Relaxed structures from a DFT study of an O vacancy near the interface of SiO2 on Si(001)

They can include metastable forms and reference structures, such as a clean host or a free molecule. Learned potentials proposed many of the starting structures, and made any amorphous part.

A periodic cell (H12O171Si332, charge +2), relaxed in HSE06:
515
Lattice="12.1738 12.1738 0 -12.1738 12.1738 0 -0.3008 0.1299 29.8115" pbc="T T T"
O 0.945 8.349 0.032
O 0.975 20.501 0.025
O 5.983 6.066 0.111
Si -2.855 11.291 0.126
Si 9.364 11.277 0.131
O 5.961 18.251 0.127
O 3.813 13.545 0.237
Si 2.447 8.959 0.409
O -8.474 13.477 0.449
Si 2.466 21.12 0.42
O -1.754 22.293 0.509
Si 4.476 5.597 0.618
Si -5.061 10.487 0.632
Si 7.12 10.594 0.646
Si -10.082 13.044 0.633
Si 2.265 13.09 0.559
Si 4.472 17.725 0.645
Si -4.726 6.605 0.691
Si -0.485 7.736 0.654
O -1.682 10.363 0.677
Si 5.289 14.092 0.712
Si -4.712 18.83 0.667
Si -0.434 19.875 0.669
Si -0.304 3.941 0.762
O -2.609 12.741 0.779
Si -0.208 16.132 0.813
Si -2.634 3.294 0.93
O 9.882 12.502 1.034
Si -2.551 15.62 1.048
Si -7.167 13.888 1.274
Si -9.913 10.938 1.738
Si 2.326 10.978 1.708
Si 3.51 7.353 1.841
Si 3.518 19.514 1.84
Si 7.193 8.614 1.94
Si 6.107 12.26 1.949
Si -1.281 21.617 1.945
Si 1.037 2.454 1.998
Si -0.108 5.909 1.995
Si -4.964 8.553 1.979
Si -1.245 9.479 2.002
Si 1.131 14.595 1.98
Si -0.056 18.091 2.046
Si -3.776 4.97 2.066
Si -6.024 12.077 2.07
Si 4.81 15.909 2.075
Si -7.364 15.997 2.132
Si -3.771 17.25 2.112
Si -2.575 13.609 2.179
Si 9.641 13.577 2.246
Si 0.553 10.399 3.227
Si -8.074 11.513 3.22
Si 4.175 11.559 3.166
Si 0.481 22.569 3.227
Si 2.872 3.126 3.347
Si 1.75 6.639 3.265
Si -6.859 7.998 3.268
Si 5.323 8.016 3.251
Si 9.029 9.093 3.348
Si 2.925 15.311 3.343
Si 1.784 18.831 3.304
Si -1.943 5.563 3.411
Si -3.128 9.089 3.366
Si -0.614 13.907 3.407
Si 6.624 16.456 3.428
Si -1.908 17.762 3.447
Si -0.636 1.79 3.505
Si -4.345 12.856 3.5
Si 7.792 12.862 3.459
Si -5.515 16.476 3.466
Si 1.143 8.531 4.583
Si 4.75 9.805 4.647
Si -8.645 13.393 4.6
Si 3.546 13.391 4.581
Si 1.118 20.717 4.592
Si -1.321 3.693 4.726
Si 2.35 4.929 4.742
Si -6.19 6.171 4.666
Si 5.979 6.199 4.673
Si -7.428 9.769 4.685
Si -3.719 10.945 4.717
Si 8.434 10.961 4.686
Si -0.052 12.105 4.742
Si -1.308 15.821 4.676
Si 2.364 17.086 4.745
Si -2.527 7.34 4.794
Si -4.976 14.656 4.826
Si 7.195 14.658 4.806
Si -2.526 19.542 4.805
Si -0.068 24.285 4.756
Si -0.65 7.966 6.041
Si 2.939 9.15 5.999
Si -5.583 10.368 6.042
Si 6.591 10.366 6.027
Si -10.415 12.78 6.047
Si 1.775 12.789 6.03
Si -6.853 14.008 6.045
Si 5.327 14.006 6.038
Si 0.508 16.463 6.043
Si 2.914 21.322 6.019
Si 0.507 4.304 6.066
Si 4.19 5.533 6.058
Si -4.384 6.733 6.08
Si -1.902 11.55 6.08
Si 10.245 11.554 6.072
Si -3.103 15.244 6.094
Si 9.046 15.251 6.103
Si 4.196 17.697 6.063
Si -4.379 18.915 6.085
Si -0.656 20.149 6.062
Si 1.132 2.458 7.386
Si -3.756 4.904 7.434
Si -0.076 6.134 7.41
Si 3.565 7.353 7.403
Si -4.976 8.553 7.429
Si 7.197 8.563 7.428
Si -1.292 9.746 7.441
Si -9.822 10.968 7.406
Si 2.351 10.966 7.388
Si -6.196 12.196 7.398
Si 5.981 12.193 7.389
Si -2.506 13.4 7.413
Si 9.657 13.405 7.412
Si 1.138 14.628 7.378
Si 4.773 15.845 7.397
Si -7.409 15.854 7.395
Si -3.748 17.075 7.423
Si -0.086 18.292 7.397
Si 3.561 19.515 7.404
Si -1.301 21.936 7.445
Si -4.355 12.813 8.743
Si 7.814 12.81 8.744
Si 2.95 15.251 8.747
Si -0.691 1.856 8.754
Si 2.948 3.078 8.751
Si -1.909 5.518 8.759
Si 1.748 6.724 8.763
Si -6.792 7.934 8.784
Si 5.386 7.935 8.784
Si -3.135 9.139 8.783
Si 0.532 10.391 8.77
Si -8.008 11.576 8.764
Si 4.166 11.572 8.751
Si -0.682 14.031 8.752
Si -5.578 16.443 8.762
Si 6.592 16.443 8.772
Si -1.91 17.691 8.759
Si 1.739 18.888 8.756
Si -3.139 21.318 8.787
Si 0.523 22.573 8.777
Si -1.282 3.691 10.113
Si 2.367 4.897 10.119
Si -2.542 7.3 10.142
Si 1.12 8.546 10.102
Si -7.395 9.765 10.122
Si 4.777 9.766 10.12
Si -3.744 10.995 10.101
Si 8.428 10.998 10.108
Si -12.256 12.232 10.128
Si -0.078 12.225 10.119
Si -8.619 13.423 10.101
Si 3.557 13.417 10.091
Si -4.948 14.633 10.117
Si 7.228 14.63 10.119
Si -1.282 15.863 10.111
Si 2.366 17.068 10.118
Si -6.19 18.262 10.138
Si 5.982 18.263 10.142
Si -2.543 19.476 10.139
Si 1.116 20.719 10.092
Si 2.945 9.134 11.447
Si -6.787 14.021 11.448
Si 5.386 14.017 11.444
Si 2.94 21.31 11.44
Si -3.116 3.1 11.467
Si 0.563 4.271 11.475
Si 4.165 5.491 11.521
Si -4.362 6.671 11.512
Si -0.701 7.923 11.458
Si -5.568 10.395 11.459
Si 6.602 10.396 11.462
Si -1.92 11.625 11.451
Si 10.25 11.627 11.46
Si -10.435 12.838 11.487
Si 1.744 12.831 11.477
Si -3.117 15.276 11.464
Si 0.562 16.446 11.472
Si 4.163 17.667 11.522
Si -4.362 18.846 11.509
Si -0.701 20.102 11.453
Si -0.037 6.098 12.804
Si -4.99 8.547 12.778
Si 7.181 8.545 12.779
Si -1.348 9.765 12.758
Si -9.847 10.961 12.763
Si 2.327 10.959 12.762
Si -6.18 12.222 12.82
Si 5.991 12.224 12.824
Si -2.498 13.469 12.811
Si 9.674 13.471 12.822
Si -7.373 15.811 12.849
Si 4.804 15.808 12.843
Si -0.037 18.279 12.796
Si 3.527 19.521 12.847
Si -1.347 21.94 12.762
Si 1.182 2.483 12.896
Si -3.731 4.856 12.918
Si 3.53 7.342 12.852
Si 1.188 14.652 12.882
Si -3.732 17.034 12.915
Si -3.19 9.199 14.105
Si 8.982 9.198 14.106
Si 0.494 10.319 14.076
Si -8.035 11.554 14.119
Si 4.136 11.553 14.118
Si -4.349 12.92 14.147
Si 0.495 22.498 14.08
Si -0.683 1.9 14.21
Si -1.819 5.504 14.178
Si 1.732 6.691 14.241
Si -6.803 7.98 14.151
Si 5.373 7.971 14.159
Si 7.821 12.924 14.156
Si -0.677 14.069 14.189
Si -1.819 17.69 14.168
Si 1.733 18.869 14.235
Si -9.127 15.185 14.287
Si 3.051 15.179 14.276
Si -5.6 16.396 14.274
Si 6.574 16.39 14.274
Si -2.455 7.401 15.41
Si -3.805 11.067 15.42
Si 8.369 11.066 15.42
Si -0.105 12.148 15.399
Si -2.464 19.577 15.419
Si -0.1 24.324 15.412
Si -6.194 6.163 15.468
Si 1.049 8.542 15.543
Si -7.399 9.786 15.529
Si 4.77 9.781 15.525
Si -6.196 18.332 15.487
Si 1.05 20.717 15.54
Si -1.254 3.708 15.633
Si 2.497 4.892 15.597
Si -8.58 13.271 15.619
Si 3.59 13.269 15.617
Si -1.235 15.888 15.597
Si 2.508 17.065 15.577
Si -5.028 14.561 15.731
Si 7.139 14.56 15.748
Si -4.228 6.593 16.628
Si -4.228 18.755 16.649
Si 6.438 10.919 16.75
Si -1.894 11.432 16.706
Si 10.279 11.431 16.71
Si -9.34 9.349 16.795
Si 2.831 9.353 16.797
Si -5.733 10.933 16.755
Si -10.393 12.269 16.795
Si 1.772 12.269 16.781
Si -3.265 15.721 16.83
Si -3.293 3.556 16.876
Si 0.681 4.313 16.926
Si -0.927 8.456 16.863
Si 0.696 16.487 16.904
Si -0.925 20.632 16.859
Si 4.302 5.57 17.005
Si -6.635 13.221 16.994
Si 5.53 13.201 16.996
Si 4.312 17.737 16.984
O -3.885 5.067 17.103
O -3.858 17.227 17.105
O -1.439 9.951 17.228
O -1.44 22.124 17.231
O -9.847 10.813 17.302
O 2.325 10.819 17.296
O 0.394 5.763 17.604
O 0.414 17.941 17.577
H -7.389 16.519 17.708
H 4.797 16.512 17.686
O -4.314 7.635 17.879
H -2.137 12.311 17.879
H 10.032 12.31 17.882
O -4.331 19.777 17.917
O 3.074 8.422 18.134
O 6.882 10.141 18.136
O -5.283 10.164 18.146
O 3.082 20.582 18.125
O 1.056 3.333 18.176
O -10.893 12.93 18.193
O 1.253 12.93 18.174
O 1.072 15.512 18.158
O -2.876 15.247 18.349
O -2.964 3.109 18.417
O -0.842 7.833 18.368
O -0.83 20.005 18.361
Si 4.141 7.302 18.636
Si 4.164 19.467 18.61
Si -0.48 6.341 18.829
Si -5.137 8.682 18.781
Si 7.024 8.672 18.799
Si -0.443 18.517 18.813
O -6.624 8.074 18.915
Si 1.594 2.082 19.039
O -1.815 5.464 18.98
O 5.533 8.072 18.955
Si 1.59 14.25 19.019
O -1.768 17.626 18.981
Si -7.558 13.52 19.211
Si 4.61 13.478 19.216
O 3.198 14.318 19.234
O -8.97 14.358 19.242
Si -2.492 16.297 19.526
Si -2.507 4.141 19.586
O -7.837 12.027 19.818
O 4.342 11.992 19.85
O 3.698 6.726 20.116
O 0.452 18.532 20.137
O 3.752 18.885 20.093
O 0.391 6.341 20.167
O -4.346 8.823 20.179
O 7.818 8.846 20.193
O -6.542 14.303 20.206
O 5.627 14.28 20.191
O -3.818 16.764 20.287
O 0.788 1.96 20.438
O 0.775 14.147 20.414
O -1.402 3.398 20.459
O -3.755 4.623 20.46
O -1.448 15.563 20.478
H -10.026 10.997 20.597
H 2.181 10.931 20.655
O -6.136 17.878 20.713
O 6.105 17.924 20.774
H 2.559 20.048 20.984
H 2.409 7.943 21.056
O -3.479 11.148 21.112
O 8.61 11.213 21.097
Si -8.691 11.372 21.054
Si 3.502 11.357 21.11
O -1.584 13.033 21.135
O 10.58 13.041 21.137
O -4.173 13.65 21.125
O 8.015 13.717 21.122
Si -0.642 14.36 21.149
Si -0.637 2.186 21.163
Si 4.694 6.337 21.352
Si -4.899 17.114 21.402
Si 4.725 18.524 21.358
Si -4.9 4.932 21.524
Si -4.054 9.69 21.508
Si 8.124 9.73 21.51
Si -5.618 14.234 21.529
Si 6.54 14.225 21.52
Si 0.544 6.951 21.645
Si -3.062 12.602 21.644
Si 0.625 19.212 21.585
O 1.723 8.046 21.722
O -7.929 10.08 21.651
Si 9.093 12.641 21.653
O 1.89 20.199 21.66
O 4.276 10.098 21.771
O -0.679 20.091 21.922
O -0.831 7.655 22.084
O -5.417 15.74 22.092
O 6.678 15.721 22.111
O -7.117 7.678 22.204
O 5.067 7.652 22.198
O -8.793 12.471 22.241
O 3.362 12.505 22.247
O 4.014 5.215 22.29
O -5.435 9.783 22.326
O 4.018 17.387 22.257
O 6.775 9.729 22.391
O -2.874 21.332 22.434
O -2.959 9.037 22.476
O -4.308 18.108 22.538
O 0.811 5.679 22.61
Si -6.93 9.236 22.578
Si 5.278 9.191 22.636
O 0.73 17.972 22.619
O -0.401 2.658 22.693
O -6.313 13.325 22.686
O 5.865 13.274 22.655
O -0.382 14.836 22.676
O -4.4 5.83 22.776
O -8.368 14.844 23.134
O -2.23 16.724 23.137
Si -1.654 20.551 23.099
O -2.188 4.6 23.203
Si -1.79 8.243 23.218
Si -7.851 13.321 23.222
Si 4.343 13.315 23.231
O 3.876 14.854 23.189
O -3.104 12.659 23.27
O 9.044 12.69 23.273
Si 3.859 4.214 23.545
Si 3.863 16.415 23.538
Si -3.148 17.947 23.64
Si -1.161 3.523 23.825
Si -1.161 15.706 23.788
Si -3.218 5.657 23.862
O -2.262 19.257 23.856
Si 1.085 5.324 24.148
O -2.46 7.058 24.102
Si 1.065 17.541 24.125
O -0.933 9.168 24.241
O 5.026 9.277 24.246
O -7.194 9.423 24.177
O 2.432 16.716 24.206
O -0.838 21.404 24.21
O 2.483 4.559 24.299
O -0.789 12.425 24.431
O 11.311 12.431 24.481
Si -2.239 13.104 24.538
Si 9.859 13.125 24.586
O -7.123 16.58 24.635
O 5.015 16.715 24.641
O -2.068 2.538 24.723
O -0.065 4.324 24.704
O 4.27 12.642 24.713
O -7.93 12.683 24.722
O -2.038 14.695 24.7
O -0.11 16.554 24.669
O 1.122 6.692 24.993
O -10.471 12.03 24.99
O 1.741 11.95 25.02
O 1.171 18.865 25.024
O -3.819 17.645 25.071
O 4.762 19.243 25.161
O -3.77 5.118 25.275
O 5.012 6.899 25.292
Si 5.497 8.416 25.531
Si -6.768 8.517 25.451
O -5.139 8.511 25.616
Si 0.258 12.143 25.617
Si -11.95 12.172 25.628
O 7.114 8.455 25.718
Si -1.009 9.375 25.847
Si -9.088 12.303 25.788
Si 3.133 12.264 25.797
Si 4.923 17.791 25.84
Si -0.968 21.571 25.821
Si 5.025 5.414 25.892
O -2.98 12.626 25.895
O 9.09 12.661 25.908
O -2.558 21.594 26.091
O -2.601 9.425 26.154
O -0.276 10.759 26.304
O -0.23 22.938 26.319
Si 1.136 7.386 26.443
O 2.273 8.535 26.478
Si 1.13 19.554 26.475
O 2.262 20.706 26.54
O 0.311 1.316 26.607
O -0.292 8.142 26.635
Si -4.132 9.27 26.626
O 0.332 13.474 26.582
Si -4.223 17.365 26.567
O -0.299 20.315 26.612
Si -4.431 5.102 26.738
Si 8.119 9.311 26.658
O -8.867 11.026 26.749
O 3.393 10.988 26.75
O 6.266 17.918 26.715
O 3.746 5.093 26.801
O -4.729 10.799 26.77
O 7.487 10.791 26.797
O 2.926 13.544 26.777
O -9.265 13.571 26.796
O -3.881 15.757 26.794
O -5.813 17.421 26.805
O 3.67 17.385 26.758
O 4.823 8.901 26.925
O -7.362 9.01 26.88
Si -3.786 12.039 27.125
Si 8.295 12.138 27.185
O 7.466 15.769 27.226
Si -8.856 9.501 27.275
Si 3.341 9.461 27.261
O 1.452 6.202 27.528
Si -10.631 14.093 27.5
Si 1.571 14.088 27.479
O 1.744 15.711 27.634
O 1.383 18.371 27.574
O 1.73 3.537 27.671
O -3.473 5.95 27.744
O -4.627 13.363 27.727
O -3.407 18.214 27.656
Si 2.494 4.978 27.803
O 7.279 13.244 27.752
Si 2.474 17.172 27.805
Si -4.01 14.783 27.992
O -4.078 8.531 28.059
O -3.947 20.768 28.107
O -2.838 11.624 28.349
O 9.316 11.758 28.38
Si 7.281 14.712 28.421
Si -3.481 7.199 28.8
O 2.994 9.368 28.844
Si -3.412 19.402 28.798
O -9.152 9.415 28.87
O -10.916 13.375 28.928
O 1.262 13.386 28.909
H -0.185 4.268 29.165
H -6.199 10.48 29.226
H 6.037 10.505 29.214
H -0.205 16.473 29.186
O 3.163 5.168 29.274
O -1.965 7.522 29.345
O 5.887 14.778 29.258
O 3.152 17.345 29.27
O 8.545 14.985 29.381
O -3.606 15.31 29.378
O -1.893 19.594 29.363
